Relaxed structures: HfB2 on CdZnTe2(110)

The contact is strained to fit the semiconductor's face, in one or more orientations, and the learned potential PET-MAD chose the terminations. DFT then relaxed each cell, with the semiconductor's middle held.

A periodic cell with two interfaces (B80Cd18Hf48Te42Zn18), relaxed in r2SCAN:
206
Lattice="0 6.3763 0 -13.4033 0 0 0.2035 1.5922 45.4368" pbc="T T T"
Te -11.169 1.464 1.117
Te -6.702 1.464 1.117
Te -2.234 1.464 1.117
Zn -8.935 6.376 1.117
Zn -4.468 6.376 1.117
Zn 0 6.376 1.117
Cd -11.169 3.188 3.351
Cd -6.702 3.188 3.351
Cd -2.234 3.188 3.351
Te -8.935 4.912 3.351
Te -4.468 4.912 3.351
Te 0 4.912 3.351
Te -11.169 1.464 5.585
Te -6.702 1.464 5.585
Te -2.234 1.464 5.585
Zn -8.936 6.376 5.585
Zn -4.468 6.376 5.585
Zn 0 6.376 5.585
Te -0.003 4.882 7.747
Cd -11.19 3.156 7.832
Cd -6.704 3.222 7.818
Cd -2.218 3.154 7.835
Te -8.971 4.892 7.794
Te -4.436 4.893 7.796
Zn -0.004 6.483 9.797
Te -6.708 1.331 9.941
Zn -9.057 6.367 9.992
Zn -4.358 6.369 9.996
Te -11.235 1.608 10.155
Te -2.175 1.61 10.162
Cd -0.001 2.138 12.252
Te -9.575 5.27 12.39
Te -3.857 5.272 12.397
Te -0.015 5.293 12.419
Te -6.722 2.025 12.892
Hf -11.796 3.672 14.53
Hf -1.655 3.675 14.529
Hf -11.791 6.784 14.52
Hf -1.661 6.781 14.518
Hf -8.438 3.677 14.584
Hf -5.013 3.677 14.586
Hf -8.443 6.791 14.586
Hf -5.008 6.791 14.588
B -10.096 2.047 15.444
B -3.354 2.047 15.443
B -0.024 2.04 15.511
B -6.726 2.053 15.523
B -6.727 5.234 15.476
B -10.123 5.227 15.552
B -3.328 5.226 15.553
B -0.023 5.226 15.578
B -10.104 3.637 16.372
B -6.727 3.644 16.379
B -3.347 3.637 16.372
B -0.022 3.633 16.392
B -10.106 6.824 16.371
B -6.727 6.827 16.378
B -3.344 6.824 16.371
B -0.022 6.825 16.388
Hf -11.759 2.042 17.298
Hf -8.418 2.045 17.292
Hf -5.035 2.045 17.289
Hf -1.689 2.042 17.297
Hf -11.76 5.231 17.317
Hf -8.415 5.232 17.302
Hf -5.038 5.232 17.299
Hf -1.688 5.231 17.316
B -10.085 3.63 18.239
B -6.729 3.634 18.225
B -3.366 3.629 18.235
B -10.085 6.833 18.239
B -6.729 6.833 18.224
B -3.367 6.833 18.235
B -0.02 3.63 18.253
B -0.02 6.831 18.251
B -10.082 2.044 19.14
B -6.73 2.045 19.126
B -3.368 2.043 19.134
B -0.02 2.042 19.145
B -10.082 5.231 19.14
B -6.731 5.233 19.129
B -3.369 5.232 19.133
B -0.02 5.232 19.148
Hf -8.405 3.638 20.049
Hf -5.052 3.638 20.041
Hf -8.406 6.827 20.047
Hf -5.053 6.827 20.04
Hf -11.748 3.636 20.063
Hf -1.697 3.636 20.054
Hf -11.747 6.827 20.063
Hf -1.697 6.827 20.055
B -10.074 2.044 20.976
B -6.732 2.045 20.959
B -3.376 2.043 20.959
B -0.018 2.044 20.972
B -10.076 5.232 20.976
B -6.732 5.232 20.959
B -3.374 5.233 20.959
B -0.019 5.231 20.973
B -10.075 3.638 21.882
B -6.732 3.637 21.863
B -3.377 3.638 21.858
B -0.018 3.638 21.874
B -10.075 6.826 21.884
B -6.73 6.827 21.862
B -3.377 6.826 21.86
B -0.02 6.826 21.872
Hf -11.746 2.042 22.799
Hf -8.404 2.044 22.794
Hf -5.056 2.046 22.772
Hf -1.697 2.044 22.777
Hf -11.746 5.234 22.798
Hf -8.405 5.232 22.793
Hf -5.056 5.231 22.771
Hf -1.697 5.233 22.776
B -10.079 3.638 23.726
B -6.728 3.637 23.695
B -3.377 3.638 23.677
B -0.017 3.638 23.703
B -10.076 6.827 23.728
B -6.728 6.826 23.694
B -3.381 6.827 23.679
B -0.018 6.826 23.696
B -10.075 2.049 24.63
B -6.723 2.046 24.595
B -0.022 2.041 24.595
B -3.383 2.054 24.573
B -10.074 5.228 24.63
B -6.723 5.227 24.595
B -3.383 5.224 24.572
B -0.023 5.235 24.594
Hf -5.052 3.637 25.531
Hf -1.705 3.637 25.515
Hf -8.393 6.826 25.546
Hf -5.049 6.826 25.505
Hf -1.706 6.829 25.508
Hf -11.759 3.638 25.56
Hf -8.389 3.638 25.562
Hf -11.753 6.827 25.567
B -3.384 2.042 26.416
B -3.381 5.236 26.412
B -0.041 5.228 26.45
B -10.084 2.04 26.518
B -6.698 2.041 26.458
B -0.041 2.048 26.452
B -10.083 5.238 26.517
B -6.699 5.231 26.457
B -0.043 3.637 27.247
B -3.389 6.83 27.222
B -6.715 3.634 27.349
B -3.376 3.639 27.328
B -6.668 6.821 27.312
B -0.073 6.828 27.339
B -10.076 3.641 27.36
B -10.065 6.828 27.389
Hf -1.743 2.019 28.234
Hf -1.742 5.261 28.227
Hf -8.331 1.986 28.27
Hf -5.006 2.003 28.296
Hf -8.334 5.294 28.27
Hf -4.992 5.26 28.275
Hf -11.839 2.022 28.371
Hf -11.849 5.252 28.359
Te -9.96 3.642 29.93
Te -0.255 3.67 30.192
Te -3.325 6.792 30.388
Cd -6.393 3.797 30.541
Cd -3.486 3.648 30.575
Te -7.495 6.881 30.699
Te -11.782 6.8 30.87
Zn -12.998 1.585 32.932
Te -2.112 2.993 33.091
Te -10.827 3.181 33.097
Zn -8.741 1.575 33.157
Te -6.535 3.107 33.284
Zn -4.305 1.841 33.77
Cd -1.934 4.774 35.282
Te -13.178 6.559 35.278
Cd -10.975 4.793 35.367
Te -8.769 6.536 35.409
Cd -6.591 4.838 35.507
Te -4.256 6.385 35.564
Zn -13.206 1.564 37.584
Zn -8.763 1.618 37.638
Te -10.991 3.07 37.61
Te -2.004 3.084 37.58
Zn -4.226 1.627 37.676
Te -6.499 3.032 37.651
Cd -10.966 4.78 39.852
Cd -6.498 4.78 39.852
Cd -2.03 4.78 39.852
Te -13.2 6.504 39.852
Te -8.732 6.504 39.852
Te -4.264 6.504 39.852
Zn -13.2 1.592 42.086
Zn -8.732 1.592 42.086
Zn -4.264 1.592 42.086
Te -10.966 3.057 42.086
Te -6.498 3.057 42.086
Te -2.03 3.057 42.086
Cd -10.966 4.78 44.32
Cd -6.498 4.78 44.32
Cd -2.03 4.78 44.32
Te -13.2 6.504 44.32
Te -8.732 6.504 44.32
Te -4.264 6.504 44.32

A periodic cell with two interfaces (B48Cd12Hf24Te26Zn13), relaxed in r2SCAN:
123
Lattice="0 6.3763 0 -8.9355 0 0 1.7753 -1.6141 41.6041" pbc="T T T"
Zn -4.468 0 1.117
Zn 0 0 1.117
Te -6.702 1.464 1.117
Te -2.234 1.464 1.117
Cd -6.702 3.188 3.351
Cd -2.234 3.188 3.351
Te -4.468 4.912 3.351
Te 0 4.912 3.351
Zn -4.468 0 5.585
Zn 0 0 5.585
Te -6.702 1.464 5.585
Te -2.234 1.464 5.585
Cd -6.701 3.293 7.743
Te -4.407 4.926 7.819
Te -0.058 4.925 7.814
Cd -2.232 3.102 7.887
Te -6.7 1.32 9.796
Zn -4.275 0.121 10.019
Zn -0.179 0.111 10.017
Te -2.225 1.703 10.288
Cd -6.716 3.492 11.385
Te 0.078 5.022 12.293
Te -4.662 5.151 12.327
Cd -2.381 4.146 13.839
Zn -6.887 5.727 14.037
Te -2.141 0.978 14.144
Te -6.551 2.353 14.177
B -3.223 0.904 16.123
B -7.71 2.467 16.116
B -7.605 5.663 16.133
B -3.152 4.083 16.151
Hf -5.664 0.857 16.426
Hf -1.206 2.505 16.428
Hf -5.655 4.075 16.416
Hf -1.191 5.673 16.416
B -8.192 0.872 16.728
B -3.719 2.5 16.742
B -8.211 4.081 16.686
B -3.74 5.663 16.698
B -0.377 0.888 18.167
B -4.843 2.484 18.173
B -0.363 4.079 18.184
B -4.83 5.666 18.191
Hf -2.883 0.89 18.537
Hf -7.36 2.484 18.535
Hf -7.361 -0.712 18.553
Hf -2.893 4.078 18.559
B -0.951 -0.705 18.863
B -5.411 0.886 18.872
B -0.946 2.484 18.866
B -5.417 4.075 18.866
B -2.06 -0.702 20.331
B -6.532 0.89 20.326
B -2.065 2.482 20.328
B -6.528 4.076 20.331
Hf -4.581 -0.703 20.676
Hf -0.113 0.891 20.67
Hf -4.581 2.481 20.671
Hf -0.115 4.074 20.672
B -7.097 -0.706 21.024
B -2.634 0.887 21.027
B -7.102 2.482 21.022
B -2.63 4.079 21.028
B 0.724 -0.704 22.455
B -3.75 0.89 22.46
B 0.724 2.483 22.46
B -3.745 4.074 22.459
Hf -1.794 -0.701 22.801
Hf -6.255 0.888 22.809
Hf -1.794 2.483 22.803
Hf -6.262 4.078 22.811
B -4.312 -0.703 23.155
B 0.157 0.888 23.154
B -4.318 2.48 23.156
B 0.156 4.079 23.156
B -5.434 -0.706 24.609
B -0.962 0.891 24.602
B -5.43 2.482 24.627
B -0.963 4.077 24.609
Hf 0.973 -0.694 24.947
Hf 0.983 2.483 24.933
Hf -3.479 4.077 24.928
Hf -3.491 0.883 24.951
B -1.53 -0.7 25.308
B -6.009 0.885 25.316
B -1.538 2.479 25.286
B -6.012 4.081 25.3
B -2.65 -0.713 26.741
B -7.154 4.088 26.724
B -7.125 0.907 26.776
B -2.626 2.483 26.791
Hf -0.709 0.917 27.041
Hf -5.194 -0.745 27.061
Hf -5.199 2.478 27.092
Hf -0.734 4.059 27.087
B -3.194 4.075 27.305
B -7.628 -0.669 27.375
B -3.124 0.874 27.37
B -7.727 2.491 27.375
Zn -6.785 3.745 29.014
Te -4.281 0.708 29.349
Zn -4.107 4.119 29.255
Te 0.028 -0.657 29.39
Cd -0.524 1.583 31.314
Te -2.687 3.48 31.462
Te -7.17 3.181 31.651
Cd -4.822 1.786 32.072
Te -0.501 -0.059 33.686
Zn -7.291 4.753 33.793
Zn -2.645 4.781 33.814
Te -4.956 -0.274 33.859
Cd -4.926 1.574 36.019
Cd -0.459 1.574 36.019
Te -7.16 3.298 36.019
Te -2.692 3.298 36.019
Te -4.926 -0.15 38.253
Te -0.459 -0.15 38.253
Zn -7.16 4.762 38.253
Zn -2.692 4.762 38.253
Cd -4.926 1.574 40.487
Cd -0.459 1.574 40.487
Te -7.16 3.298 40.487
Te -2.692 3.298 40.487
